Relaxed point defects in AlLiO2 (I-42d)

Each is one defect in a periodic cell, named by the atoms that it adds and removes. Nearby atoms may have rearranged, and its site needn't be the most stable one. Unless it was free, the lattice is the bulk crystal's, which may come from another functional.

Mg in place of one Li atom (Al24Li23MgO48, charge -1), relaxed in r2SCAN:
96
Lattice="-6.5976 -6.5976 -4.1613 6.5976 -6.5976 -4.1613 4.3984 -4.3984 8.3226" pbc="T T T"
O 0.955 -12.07 -7.346
Al 0.012 -10.968 -6.333
O -1.108 -11.943 -5.426
O 1.105 -10.097 -5.241
Al 2.235 -10.967 -4.199
Li -4.343 -8.849 -4.172
Li -0.03 -8.809 -4.158
Li 4.41 -8.789 -4.177
Al 2.172 -6.618 -4.152
Al 2.174 -15.368 -4.127
O 1.383 -12.112 -3.166
O 3.113 -14.294 -3.093
O 3.113 -9.874 -3.139
O -1.317 -9.777 -3.133
O 1.273 -7.719 -3.113
O 5.693 -7.693 -3.138
O -3.149 -7.639 -3.103
O -1.267 -5.488 -3.141
O 3.098 -5.528 -3.134
Li -0.154 -11.038 -2.093
Li 4.404 -10.984 -2.115
Al -2.231 -8.75 -2.077
Al 2.175 -8.818 -2.073
Al 6.571 -8.792 -2.083
Li -4.396 -6.554 -2.106
Li -0.008 -6.597 -2.085
Li 4.361 -6.621 -2.146
Al -2.165 -4.381 -2.11
Al 2.231 -13.181 -2.049
Al 2.252 -4.439 -2.025
O 5.477 -9.725 -1.064
O -3.272 -5.287 -1.07
O 1.077 -5.332 -1.052
O 1.095 -14.064 -1.029
O 3.318 -12.236 -1.049
O 1.067 -9.723 -1.041
O -3.343 -9.648 -1.03
O -1.123 -7.866 -1.011
O 3.287 -7.921 -1.033
O 7.613 -7.838 -0.973
O 3.374 -3.592 -0.976
O -1.086 -3.477 -1.045
Al 4.415 -13.146 -0.017
Li 2.162 -11.014 0.018
Li 6.591 -10.984 0.022
Al 4.357 -8.867 0.011
Al -0.02 -8.8 0.007
Li -2.19 -6.578 0.011
Li 2.157 -6.611 0.02
Al 0.021 -4.389 -0.007
Al 0 -13.193 0.073
Li -2.226 -10.967 0.052
Mg 6.432 -6.479 0.125
Al 4.49 -4.573 0.161
O 3.498 -14.248 0.99
O 3.432 -9.955 1.036
O 0.892 -7.706 1.049
O -0.899 -5.478 1.039
O 0.899 -3.267 1.044
O 0.952 -12.114 1.103
O 5.317 -12.075 1.05
O -0.913 -9.884 1.073
O 7.872 -9.878 1.068
O 5.311 -7.878 1.089
O 3.188 -5.476 1.094
Li 6.621 -13.188 2.043
Al 4.485 -6.422 1.98
Al 0.015 -10.992 2.089
Al 4.374 -11.005 2.094
Al 8.782 -10.992 2.095
Li -2.189 -8.79 2.103
Li 2.238 -8.749 2.083
Al 0.018 -6.576 2.079
Li 2.135 -4.36 2.112
Li 2.212 -13.26 2.159
Li 6.578 -8.831 2.152
O -1.087 -11.91 3.121
O 3.291 -11.914 3.139
O 7.682 -11.911 3.126
O 1.115 -10.066 3.115
O 5.476 -10.109 3.137
O 9.887 -10.082 3.13
O -1.099 -7.477 3.113
O 3.358 -7.444 3.075
O 1.065 -5.666 3.166
O 5.441 -5.661 3.342
Al -2.186 -10.992 4.148
Li 0.037 -8.771 4.121
Li 4.429 -8.74 4.127
Al 2.247 -6.575 4.119
Al 2.197 -10.983 4.162
Li 8.789 -8.793 4.189
O 1.33 -7.685 5.17
O 3.091 -5.48 5.221
O 5.737 -7.732 5.265
Li 4.424 -6.591 6.22

Mg in place of one Li atom (Al46Li45MgO92, charge +1), relaxed in r2SCAN:
184
Lattice="4.3984 8.7968 -8.3226 8.7968 -4.3984 8.3226 6.5976 -10.996 -4.1613" pbc="T T T"
O 9.9 -5.305 -9.353
O 7.701 0.913 -9.381
O 12.074 -3.49 -9.342
O 9.914 -0.908 -9.342
Al 8.767 -4.424 -8.331
Al 13.219 -4.425 -8.316
Mg 10.993 -2.198 -8.325
Al 8.769 0.028 -8.317
Li 6.596 2.204 -8.33
O 7.883 -5.494 -7.267
O 12.282 -5.496 -7.284
O 9.702 -3.276 -7.307
O 14.1 -3.292 -7.294
O 7.888 -1.103 -7.294
O 12.284 -1.118 -7.309
O 9.708 1.097 -7.284
O 7.894 3.292 -7.288
O 5.32 5.494 -7.286
Li 6.605 4.381 -6.253
Al 4.391 6.563 -6.265
Al 8.791 -6.609 -6.233
Al 13.193 -6.606 -6.24
Li 6.578 -4.4 -6.236
Li 11.004 -4.443 -6.2
Li 15.402 -4.4 -6.243
Al 8.761 -2.191 -6.221
Al 13.226 -2.201 -6.225
Li 6.587 0.007 -6.239
Li 10.987 0.047 -6.201
Al 8.8 2.206 -6.237
O 7.688 -7.513 -5.194
O 12.09 -7.508 -5.201
O 9.888 -5.691 -5.197
O 14.29 -5.685 -5.209
O 7.691 -3.119 -5.199
O 12.088 -3.099 -5.229
O 5.504 -1.289 -5.202
O 9.902 -1.292 -5.228
O 14.297 -1.272 -5.205
O 7.702 1.288 -5.206
O 12.104 1.295 -5.199
O 5.503 3.109 -5.203
O 9.905 3.11 -5.204
O 7.694 5.687 -5.216
Li 8.799 -8.798 -4.162
Al 6.588 -6.59 -4.166
Al 10.991 -6.602 -4.157
Al 15.389 -6.595 -4.168
Li 13.191 -4.399 -4.163
Li 17.582 -4.39 -4.177
Al 6.59 -2.2 -4.153
Al 10.995 -2.195 -4.163
Al 15.399 -2.188 -4.16
Li 4.402 0.001 -4.158
Li 8.798 0.006 -4.156
Al 6.6 2.196 -4.163
Al 11.002 2.207 -4.157
Li 4.397 4.38 -4.156
Li 8.804 4.396 -4.165
Li 8.79 -4.406 -4.148
Li 13.203 0.015 -4.149
O 7.5 -9.902 -3.096
O 11.91 -9.9 -3.118
O 5.671 -7.692 -3.122
O 10.082 -7.7 -3.116
O 14.483 -7.692 -3.123
O 18.888 -7.691 -3.099
O 7.501 -5.504 -3.12
O 11.902 -5.495 -3.128
O 16.299 -5.488 -3.13
O 5.688 -3.3 -3.115
O 10.089 -3.296 -3.132
O 14.478 -3.289 -3.133
O 3.115 -1.096 -3.114
O 7.515 -1.102 -3.126
O 11.906 -1.096 -3.133
O 5.695 1.098 -3.121
O 10.093 1.101 -3.125
O 3.105 3.298 -3.115
O 7.507 3.304 -3.126
O 11.91 3.305 -3.117
O 10.087 5.5 -3.122
Li 8.841 -10.989 -2.124
Al 6.601 -8.763 -2.103
Al 11.003 -8.798 -2.085
Al 15.387 -8.797 -2.089
Li 4.394 -6.577 -2.087
Li 8.799 -6.586 -2.083
Li 13.19 -6.594 -2.082
Li 17.548 -6.605 -2.126
Al 6.599 -4.399 -2.077
Al 10.994 -4.397 -2.084
Al 15.382 -4.391 -2.093
Li 4.403 -2.197 -2.077
Li 8.8 -2.198 -2.077
Li 13.193 -2.195 -2.084
Al 2.204 0.001 -2.076
Al 6.606 -0.001 -2.082
Al 11 0.003 -2.082
Al 15.401 0.007 -2.082
Li 4.399 2.192 -2.082
Li 8.8 2.2 -2.083
Li 13.201 2.204 -2.082
Al 10.996 4.403 -2.079
O 9.894 -9.708 -1.041
O 14.299 -9.701 -1.038
O 7.69 -7.889 -1.032
O 12.092 -7.887 -1.04
O 16.496 -7.885 -1.043
O 5.502 -5.313 -1.04
O 9.899 -5.307 -1.042
O 14.293 -5.3 -1.048
O 3.306 -3.489 -1.039
O 7.701 -3.49 -1.043
O 12.095 -3.485 -1.047
O 5.507 -0.911 -1.041
O 9.905 -0.908 -1.043
O 14.299 -0.91 -1.05
O 3.299 0.909 -1.032
O 7.705 0.91 -1.041
O 12.104 0.911 -1.041
O 9.897 3.494 -1.038
Li 11.01 -10.996 -0.009
Li 15.39 -11.001 0.002
Al 8.823 -8.769 -0.01
Al 13.196 -8.792 0
Li 6.601 -6.582 0.008
Li 11.001 -6.59 0.002
Li 15.378 -6.594 -0.011
Al 4.404 -4.401 -0.003
Al 8.801 -4.395 -0.001
Al 13.193 -4.393 -0.003
Li 2.211 -2.202 -0.013
Li 6.607 -2.199 -0.001
Li 10.998 -2.199 0.002
Al 0 0.002 0
Al 4.408 -0.001 -0.005
Al 8.803 -0.002 -0.001
Al 13.201 -0.009 -0.009
Li 6.599 2.195 -0.004
Li 10.993 2.197 -0.008
O 14.103 -12.094 1.042
O 12.282 -9.892 1.036
O 14.107 -7.692 1.037
O 7.895 -5.497 1.041
O 12.288 -5.493 1.039
O 5.315 -3.303 1.038
O 9.71 -3.298 1.041
O 14.107 -3.295 1.034
O 3.494 -1.104 1.036
O 7.893 -1.097 1.042
O 12.292 -1.096 1.04
O 9.711 1.103 1.042
O 9.708 -7.7 1.051
Li 15.391 -13.198 2.078
Al 13.19 -10.992 2.074
Li 11.014 -8.784 2.087
Al 8.804 -6.585 2.088
Al 13.198 -6.592 2.079
Li 6.606 -4.395 2.079
Li 11 -4.393 2.082
Al 4.41 -2.201 2.072
Al 8.801 -2.198 2.082
Al 13.198 -2.199 2.081
Li 6.605 -0.002 2.082
Li 10.992 -0.013 2.076
O 14.294 -14.484 3.132
O 12.086 -11.897 3.114
O 14.287 -10.085 3.119
O 12.102 -7.5 3.122
O 9.904 -5.681 3.125
O 7.701 -3.108 3.123
O 12.1 -3.108 3.123
O 5.499 -1.293 3.12
O 9.899 -1.288 3.126
Li 13.197 -8.789 4.162
Al 11.005 -6.59 4.165
Li 8.803 -4.393 4.164
Al 6.602 -2.199 4.161
Al 10.997 -2.203 4.163
O 11.909 -9.889 5.198
O 10.093 -7.69 5.204
O 10.089 -3.299 5.209
O 9.898 -5.304 7.293

Mg in place of one Li atom (Al24Li23MgO48, charge +1), relaxed in HSE06:
96
Lattice="-6.5976 -6.5976 -4.1613 6.5976 -6.5976 -4.1613 4.3984 -4.3984 8.3226" pbc="T T T"
O 0.904 -12.101 -7.264
Al 0.006 -10.964 -6.268
O -1.077 -11.906 -5.185
O 1.093 -10.091 -5.195
Mg 0.001 -13.194 -4.165
Al 2.224 -10.971 -4.176
Li -4.397 -8.796 -4.181
Li -0.004 -8.784 -4.16
Li 4.402 -8.796 -4.168
Al -6.595 -6.597 -4.162
O 3.107 -14.287 -3.134
O 1.291 -12.114 -3.149
O -1.289 -9.902 -3.127
O 3.11 -9.898 -3.112
O -3.108 -7.706 -3.127
O 1.293 -7.7 -3.124
O 5.699 -7.691 -3.101
O -1.295 -5.503 -3.125
O 3.109 -5.494 -3.135
Al 2.232 -13.198 -2.066
Li 4.411 -10.999 -2.089
Al -2.195 -8.796 -2.086
Al 2.196 -8.792 -2.08
Al 6.596 -8.829 -2.104
Li -4.355 -6.593 -2.124
Li -0.002 -6.6 -2.088
Li 4.358 -6.603 -2.127
Al -2.193 -4.399 -2.086
Al 2.194 -4.396 -2.098
Li -0.008 -10.953 -2.042
O 1.095 -14.092 -1.068
O -3.303 -9.708 -1.056
O 1.102 -5.307 -1.056
O 3.302 -3.491 -1.061
O 3.305 -12.27 -1.043
O 1.103 -9.702 -1.039
O 5.508 -9.7 -1.031
O -1.099 -7.893 -1.044
O 3.304 -7.886 -1.044
O 7.68 -7.889 -1.018
O -3.299 -5.307 -1.043
O -1.1 -3.491 -1.04
Al 4.406 -13.182 -0.004
Li 2.193 -10.989 0.011
Li 6.603 -11.005 0.008
Al -0.001 -8.794 0.002
Al 4.376 -8.818 -0.01
Li -2.183 -6.595 -0.009
Li 2.185 -6.597 -0.011
Al 0.005 -4.406 -0.014
Al 4.374 -4.376 0.001
O 3.484 -14.284 1.028
O 0.903 -12.093 1.028
O 5.31 -12.093 1.043
O -0.912 -9.898 1.034
O 7.894 -9.895 1.046
O 0.909 -7.697 1.038
O 5.31 -7.675 1.015
O -0.902 -5.494 1.038
O 3.493 -5.506 1.023
O 0.919 -3.307 1.031
O 3.491 -9.892 1.051
Li 2.191 -13.181 2.069
Li 6.605 -13.185 2.076
Al -0.006 -10.999 2.075
Al 4.397 -11.001 2.086
Al 8.804 -11.003 2.085
Li -2.185 -8.802 2.087
Li 2.182 -8.803 2.087
Li 6.607 -8.841 2.123
Al 0.002 -6.597 2.078
Al 4.364 -6.593 2.097
Li 2.192 -4.41 2.079
O -1.102 -11.905 3.123
O 3.295 -11.909 3.118
O 7.7 -11.906 3.123
O 1.092 -10.095 3.12
O 5.495 -10.089 3.121
O 9.898 -10.088 3.126
O -1.102 -7.501 3.119
O 3.288 -7.514 3.122
O 1.099 -5.689 3.122
O 5.5 -5.693 3.092
Al 2.197 -10.999 4.155
Al 6.595 -10.999 4.157
Li 0.007 -8.795 4.154
Li 4.391 -8.804 4.167
Li 8.793 -8.795 4.15
Al 2.192 -6.599 4.166
Al 6.594 -6.594 4.152
Li 4.4 -4.398 4.163
Al 2.225 -2.225 4.171
O 1.288 -7.699 5.206
O 5.687 -7.696 5.184
O 3.108 -5.498 5.195
Li 4.399 -6.599 6.237

Mg in place of one Li atom (Al24Li23MgO48, charge -1), relaxed in HSE06:
96
Lattice="-6.5976 -6.5976 -4.1613 6.5976 -6.5976 -4.1613 4.3984 -4.3984 8.3226" pbc="T T T"
O 0.956 -12.067 -7.349
Al 0.013 -10.967 -6.335
O -1.11 -11.939 -5.436
O 1.104 -10.098 -5.242
Al 2.234 -10.967 -4.202
Li -4.341 -8.85 -4.168
Li -0.036 -8.808 -4.157
Li 4.408 -8.79 -4.176
Al 2.172 -6.62 -4.151
O 1.392 -12.112 -3.165
O 3.112 -14.295 -3.093
O 3.109 -9.875 -3.139
O -1.323 -9.771 -3.133
O 1.273 -7.72 -3.113
O 5.695 -7.694 -3.14
O -3.148 -7.633 -3.103
O -1.268 -5.487 -3.141
O 3.095 -5.529 -3.135
Li -0.172 -11.047 -2.098
Li 4.402 -10.986 -2.115
Al 2.171 -8.821 -2.074
Al 6.568 -8.79 -2.08
Al -2.234 -8.747 -2.077
Li -0.009 -6.597 -2.084
Li 4.36 -6.621 -2.147
Li -4.395 -6.548 -2.108
Al -2.161 -4.377 -2.111
Al 2.231 -13.184 -2.048
Al 2.256 -4.44 -2.02
O 5.475 -9.726 -1.066
O -3.269 -5.28 -1.074
O 1.075 -5.33 -1.053
O 1.096 -14.063 -1.026
O 3.318 -12.241 -1.048
O 1.064 -9.724 -1.041
O -3.346 -9.641 -1.029
O -1.126 -7.868 -1.008
O 3.283 -7.929 -1.035
O 7.612 -7.841 -0.971
O 3.376 -3.591 -0.975
O -1.085 -3.478 -1.043
Al 4.418 -13.148 -0.019
Li 2.161 -11.015 0.017
Li 6.591 -10.984 0.02
Al 4.357 -8.868 0.01
Al -0.022 -8.802 0.005
Al 8.769 -8.769 0.036
Li -2.191 -6.577 0.009
Li 2.155 -6.61 0.022
Al 0.022 -4.389 -0.006
Al 0 -13.194 0.075
Mg 6.424 -6.474 0.129
Al 4.491 -4.579 0.167
O 3.501 -14.249 0.986
O 5.315 -12.076 1.049
O 3.433 -9.958 1.034
O 0.888 -7.709 1.046
O -0.896 -5.479 1.038
O 0.894 -3.263 1.044
O 0.952 -12.114 1.103
O -0.909 -9.885 1.075
O 7.877 -9.88 1.07
O 5.306 -7.885 1.093
O 3.181 -5.475 1.094
Li 6.622 -13.187 2.042
Al 4.488 -6.413 1.975
Al 0.019 -10.992 2.09
Al 4.375 -11.004 2.092
Al 8.783 -10.995 2.097
Li -2.188 -8.791 2.103
Li 2.241 -8.745 2.082
Al 0.021 -6.575 2.077
Li 2.134 -4.36 2.111
Li 2.213 -13.261 2.161
Li 6.577 -8.833 2.152
O -1.085 -11.907 3.12
O 3.292 -11.91 3.137
O 7.682 -11.91 3.127
O 1.116 -10.066 3.117
O 5.477 -10.114 3.139
O 9.889 -10.088 3.131
O -1.096 -7.475 3.109
O 3.363 -7.443 3.074
O 1.065 -5.67 3.167
O 5.437 -5.663 3.353
Al -2.183 -10.993 4.149
Li 0.04 -8.767 4.121
Li 4.432 -8.737 4.126
Al 2.253 -6.574 4.114
Al 2.199 -10.982 4.162
Li 8.789 -8.795 4.189
Li 4.371 -4.37 4.215
O 1.335 -7.681 5.167
O 3.091 -5.48 5.223
O 5.743 -7.734 5.27
Li 4.427 -6.592 6.221

Mg in place of one Li atom (Al24Li23MgO48, atomic moments summing to 0.3 μB), relaxed in HSE06:
96
Lattice="-6.5976 -6.5976 -4.1613 6.5976 -6.5976 -4.1613 4.3984 -4.3984 8.3226" pbc="T T T"
O 0.913 -12.095 -7.276
Al 0.011 -10.969 -6.265
O -1.089 -11.901 -5.195
O 1.099 -10.079 -5.202
Al 2.22 -10.976 -4.18
Li -4.399 -8.794 -4.175
Li -0.005 -8.788 -4.163
Li 4.401 -8.8 -4.173
Al -6.592 -6.6 -4.16
Al 2.196 -6.604 -4.165
O 3.12 -14.293 -3.125
O 1.294 -12.106 -3.137
O -1.292 -9.892 -3.124
O 3.112 -9.897 -3.121
O -3.108 -7.699 -3.128
O 1.286 -7.701 -3.127
O 5.692 -7.698 -3.112
O -1.288 -5.501 -3.131
O 3.109 -5.498 -3.134
Al 2.228 -13.203 -2.065
Li 4.404 -11.002 -2.094
Al -2.2 -8.792 -2.08
Al 2.19 -8.799 -2.086
Al 6.589 -8.828 -2.102
Li -4.357 -6.587 -2.124
Li -0.003 -6.6 -2.09
Li 4.357 -6.612 -2.127
Al -2.191 -4.398 -2.092
Al 2.197 -4.398 -2.094
Li -0.018 -10.955 -2.042
O 1.1 -14.101 -1.053
O 1.1 -5.312 -1.057
O 3.299 -3.485 -1.056
O 3.306 -12.27 -1.042
O -3.301 -9.711 -1.047
O 1.096 -9.705 -1.039
O 5.499 -9.714 -1.036
O -1.1 -7.886 -1.043
O 3.293 -7.889 -1.048
O 7.686 -7.894 -1.028
O -3.293 -5.307 -1.049
O -1.097 -3.489 -1.046
Al 4.408 -13.182 -0.005
Li -2.199 -10.993 0.008
Li 2.191 -10.993 0.005
Li 6.602 -11.002 0.007
Al -0.003 -8.792 0.002
Al 4.374 -8.818 -0.015
Li -2.187 -6.595 -0.008
Li 2.186 -6.598 -0.012
Mg 6.596 -6.598 -0.002
Al 0.004 -4.406 -0.015
Al 4.375 -4.377 0.006
O 3.489 -14.284 1.029
O 0.907 -12.094 1.032
O 5.314 -12.092 1.042
O -0.911 -9.895 1.039
O 3.484 -9.897 1.045
O 7.894 -9.901 1.05
O 0.911 -7.696 1.038
O 5.302 -7.687 1.026
O -0.904 -5.496 1.034
O 3.48 -5.499 1.03
O 0.917 -3.307 1.029
Li 2.195 -13.186 2.069
Li 6.606 -13.184 2.073
Al -0.002 -10.997 2.077
Al 4.397 -10.999 2.081
Al 8.806 -11.003 2.089
Li -2.183 -8.802 2.092
Li 2.188 -8.8 2.083
Li 6.611 -8.839 2.123
Al 0.004 -6.594 2.077
Al 4.365 -6.588 2.095
Li 2.189 -4.402 2.083
O -1.099 -11.907 3.121
O 3.297 -11.91 3.115
O 7.7 -11.91 3.123
O 1.097 -10.089 3.118
O 5.496 -10.09 3.12
O 9.901 -10.087 3.127
O -1.095 -7.501 3.12
O 3.288 -7.514 3.123
O 1.099 -5.685 3.123
O 5.495 -5.689 3.106
Al 2.2 -10.997 4.153
Li 0.011 -8.792 4.151
Li 4.395 -8.801 4.162
Li 8.799 -8.8 4.158
Al 2.194 -6.595 4.165
Al 6.595 -6.595 4.154
Al 2.221 -2.22 4.176
O 1.289 -7.696 5.202
O 5.687 -7.698 5.188
O 3.112 -5.499 5.201
Li 4.402 -6.599 6.237
